Relaxed crystal structures

Mg2CrAu (C2/m), relaxed in r2SCAN:
{"group": "C2/m", "cell": {"a": 7.871, "b": 4.646, "c": 8.375, "beta": 90.06}, "sites": [["Mg", "4i", 0.1663, 0, 0.4385], ["Mg", "4i", 0.1718, 0, 0.0953], ["Cr", "4i", 0.4966, 0, 0.6754], ["Au", "4i", 0.1615, 0, 0.766]]}

Mg2CrAu (Fm-3m), relaxed in r2SCAN:
{"group": "Fm-3m", "cell": {"a": 6.549}, "sites": [["Mg", "8c", 0.25, 0.25, 0.25], ["Cr", "4a", 0, 0, 0], ["Au", "4b", 0.5, 0.5, 0.5]]}

Mg2CrAu (P4/mmm), relaxed in r2SCAN:
{"group": "P4/mmm", "cell": {"a": 3.294, "c": 19.64}, "sites": [["Cr", "1a", 0, 0, 0], ["Cr", "2h", 0.5, 0.5, 0.0718], ["Mg", "2g", 0, 0, 0.1598], ["Au", "2h", 0.5, 0.5, 0.2378], ["Mg", "2g", 0, 0, 0.3162], ["Mg", "2h", 0.5, 0.5, 0.422], ["Au", "1b", 0, 0, 0.5]]}

Mg2Au (Pnma), no spin, relaxed in r2SCAN:
{"group": "Pnma", "cell": {"a": 6.098, "b": 4.448, "c": 8.4}, "sites": [["Mg", "4c", 0.0387, 0.25, 0.7], ["Mg", "4c", 0.1712, 0.25, 0.0621], ["Au", "4c", 0.727, 0.25, 0.1159]]}

Mg2CrAu (P21/m), relaxed in r2SCAN:
{"group": "P2_1/m", "cell": {"a": 6.033, "b": 4.369, "c": 53.584, "beta": 88.78}, "sites": [["Mg", "2e", 0.1702, 0.25, 0.0096], ["Au", "2e", 0.7214, 0.25, 0.0191], ["Mg", "2e", 0.4503, 0.75, 0.0321], ["Mg", "2e", 0.9475, 0.75, 0.0477], ["Au", "2e", 0.2133, 0.25, 0.0606], ["Mg", "2e", 0.6583, 0.25, 0.0701], ["Mg", "2e", 0.3106, 0.75, 0.0893], ["Au", "2e", 0.7559, 0.75, 0.0989], ["Mg", "2e", 0.0221, 0.25, 0.1118], ["Mg", "2e", 0.5189, 0.25, 0.1273], ["Au", "2e", 0.2485, 0.75, 0.1403], ["Mg", "2e", 0.7997, 0.75, 0.1498], ["Mg", "2e", 0.1408, 0.25, 0.1691], ["Au", "2e", 0.691, 0.25, 0.1784], ["Mg", "2e", 0.4204, 0.75, 0.1916], ["Mg", "2e", 0.9176, 0.75, 0.2069], ["Au", "2e", 0.1819, 0.25, 0.2202], ["Mg", "2e", 0.6284, 0.25, 0.2293], ["Mg", "2e", 0.277, 0.75, 0.249], ["Au", "2e", 0.7258, 0.75, 0.2579], ["Mg", "2e", 0.9901, 0.25, 0.2719], ["Mg", "2e", 0.4858, 0.25, 0.2858], ["Au", "2e", 0.2209, 0.75, 0.3003], ["Mg", "2e", 0.7729, 0.75, 0.3089], ["Mg", "2e", 0.1143, 0.25, 0.3298], ["Au", "2e", 0.6543, 0.25, 0.3347], ["Mg", "2e", 0.3933, 0.75, 0.3532], ["Mg", "2e", 0.9113, 0.75, 0.3692], ["Au", "2e", 0.1635, 0.25, 0.3809], ["Mg", "2e", 0.6143, 0.25, 0.3834], ["Cr", "2e", 0.3835, 0.25, 0.4253], ["Cr", "2e", 0.8924, 0.25, 0.4229], ["Cr", "2e", 0.1453, 0.75, 0.4201], ["Cr", "2e", 0.6406, 0.75, 0.4216], ["Cr", "2e", 0.1307, 0.25, 0.4615], ["Cr", "2e", 0.6336, 0.25, 0.4615], ["Cr", "2e", 0.3824, 0.75, 0.4613], ["Cr", "2e", 0.8833, 0.75, 0.4608], ["Cr", "2e", 0.3749, 0.25, 0.5002], ["Cr", "2e", 0.875, 0.25, 0.5001]]}

Mg2CrAu (P4/mmm), relaxed in r2SCAN:
{"group": "P4/mmm", "cell": {"a": 3.147, "c": 136.231}, "sites": [["Cr", "1a", 0, 0, 0], ["Cr", "2h", 0.5, 0.5, 0.0108], ["Cr", "2g", 0, 0, 0.0216], ["Cr", "2h", 0.5, 0.5, 0.0325], ["Cr", "2g", 0, 0, 0.0433], ["Cr", "2h", 0.5, 0.5, 0.0541], ["Cr", "2g", 0, 0, 0.065], ["Cr", "2h", 0.5, 0.5, 0.0757], ["Cr", "2g", 0, 0, 0.0869], ["Cr", "2h", 0.5, 0.5, 0.0968], ["Mg", "2g", 0, 0, 0.1107], ["Au", "2h", 0.5, 0.5, 0.1229], ["Mg", "2g", 0, 0, 0.1353], ["Mg", "2h", 0.5, 0.5, 0.1525], ["Au", "2g", 0, 0, 0.1649], ["Mg", "2h", 0.5, 0.5, 0.1772], ["Mg", "2g", 0, 0, 0.1943], ["Au", "2h", 0.5, 0.5, 0.2067], ["Mg", "2g", 0, 0, 0.219], ["Mg", "2h", 0.5, 0.5, 0.2363], ["Au", "2g", 0, 0, 0.2486], ["Mg", "2h", 0.5, 0.5, 0.261], ["Mg", "2g", 0, 0, 0.2782], ["Au", "2h", 0.5, 0.5, 0.2905], ["Mg", "2g", 0, 0, 0.3029], ["Mg", "2h", 0.5, 0.5, 0.3201], ["Au", "2g", 0, 0, 0.3324], ["Mg", "2h", 0.5, 0.5, 0.3448], ["Mg", "2g", 0, 0, 0.362], ["Au", "2h", 0.5, 0.5, 0.3743], ["Mg", "2g", 0, 0, 0.3867], ["Mg", "2h", 0.5, 0.5, 0.4039], ["Au", "2g", 0, 0, 0.4162], ["Mg", "2h", 0.5, 0.5, 0.4286], ["Mg", "2g", 0, 0, 0.4458], ["Au", "2h", 0.5, 0.5, 0.4581], ["Mg", "2g", 0, 0, 0.4705], ["Mg", "2h", 0.5, 0.5, 0.4877], ["Au", "1b", 0, 0, 0.5]]}

Mg2CrAu (P21/m), relaxed in r2SCAN:
{"group": "P2_1/m", "cell": {"a": 6.434, "b": 4.263, "c": 52.344, "beta": 91.99}, "sites": [["Mg", "2e", 0.1604, 0.25, 0.0098], ["Au", "2e", 0.7452, 0.25, 0.02], ["Mg", "2e", 0.4702, 0.75, 0.0301], ["Mg", "2e", 0.9769, 0.75, 0.0505], ["Au", "2e", 0.258, 0.25, 0.0607], ["Mg", "2e", 0.6794, 0.25, 0.071], ["Mg", "2e", 0.3702, 0.75, 0.0904], ["Au", "2e", 0.7916, 0.75, 0.1007], ["Mg", "2e", 0.0726, 0.25, 0.1109], ["Mg", "2e", 0.579, 0.25, 0.1313], ["Au", "2e", 0.3038, 0.75, 0.1413], ["Mg", "2e", 0.8889, 0.75, 0.1517], ["Mg", "2e", 0.2095, 0.25, 0.1712], ["Au", "2e", 0.7948, 0.25, 0.1815], ["Mg", "2e", 0.5199, 0.75, 0.1914], ["Mg", "2e", 0.0274, 0.75, 0.2122], ["Au", "2e", 0.3093, 0.25, 0.222], ["Mg", "2e", 0.7311, 0.25, 0.2326], ["Mg", "2e", 0.4223, 0.75, 0.2516], ["Au", "2e", 0.8425, 0.75, 0.2628], ["Mg", "2e", 0.1237, 0.25, 0.2721], ["Mg", "2e", 0.6306, 0.25, 0.293], ["Au", "2e", 0.3528, 0.75, 0.3024], ["Mg", "2e", 0.9384, 0.75, 0.314], ["Mg", "2e", 0.2551, 0.25, 0.3317], ["Au", "2e", 0.8437, 0.25, 0.3442], ["Mg", "2e", 0.5695, 0.75, 0.3534], ["Mg", "2e", 0.0821, 0.75, 0.3767], ["Au", "2e", 0.3741, 0.25, 0.3802], ["Mg", "2e", 0.7686, 0.25, 0.3957], ["Cr", "2e", 0.4735, 0.75, 0.4125], ["Cr", "2e", 0.1626, 0.25, 0.423], ["Cr", "2e", 0.8471, 0.75, 0.4314], ["Cr", "2e", 0.5327, 0.25, 0.44], ["Cr", "2e", 0.2204, 0.75, 0.4493], ["Cr", "2e", 0.9073, 0.25, 0.4581], ["Cr", "2e", 0.5955, 0.75, 0.4677], ["Cr", "2e", 0.2827, 0.25, 0.4772], ["Cr", "2e", 0.9696, 0.75, 0.4864], ["Cr", "2e", 0.6563, 0.25, 0.4953]]}

Mg2CrAu (C2/m), relaxed in r2SCAN:
{"group": "C2/m", "cell": {"a": 8.793, "b": 4.367, "c": 44.495, "beta": 93.62}, "sites": [["Mg", "4i", 0.0593, 0, 0.1516], ["Mg", "4i", 0.0804, 0, 0.219], ["Mg", "4i", 0.1048, 0, 0.2853], ["Mg", "4i", 0.1256, 0, 0.3517], ["Mg", "4i", 0.1461, 0, 0.4184], ["Mg", "4i", 0.1533, 0, 0.4849], ["Mg", "4i", 0.1756, 0, 0.6147], ["Mg", "4i", 0.2196, 0, 0.7483], ["Mg", "4i", 0.2787, 0, 0.8848], ["Mg", "4i", 0.3787, 0, 0.1873], ["Mg", "4i", 0.4263, 0, 0.3184], ["Mg", "4i", 0.463, 0, 0.4478], ["Cr", "4i", -0.0017, 0, 0.914], ["Cr", "4i", 0.0902, 0, 0.0234], ["Cr", "4i", 0.1834, 0, 0.9603], ["Cr", "4i", 0.2686, 0, 0.0698], ["Cr", "4i", 0.3637, 0, 0.0078], ["Cr", "4i", 0.4554, 0, 0.9443], ["Au", "4i", 0.2194, 0, 0.5455], ["Au", "4i", 0.2589, 0, 0.6813], ["Au", "4i", 0.3091, 0, 0.8148], ["Au", "4i", 0.4188, 0, 0.1236], ["Au", "4i", 0.4658, 0, 0.2524], ["Au", "4i", 0.4897, 0, 0.6154]]}
